Relaxed structures: bilayer HgBi2S4

The layers stand free in vacuum.

One layer alone (2 Bi, 1 Hg and 4 S atoms), relaxed in r2SCAN+rVV10:
7
Lattice="4.0612 0 0 -2.0306 7.1552 0 0 0 25.92" pbc="T T F"
S 0 4.461 13.941
Bi 2.031 6.295 14.433
S 2.031 1.071 15.214
Hg 0 3.353 16.041
S 2.031 5.634 16.868
Bi 2.031 0.411 17.648
S 0 2.245 18.14
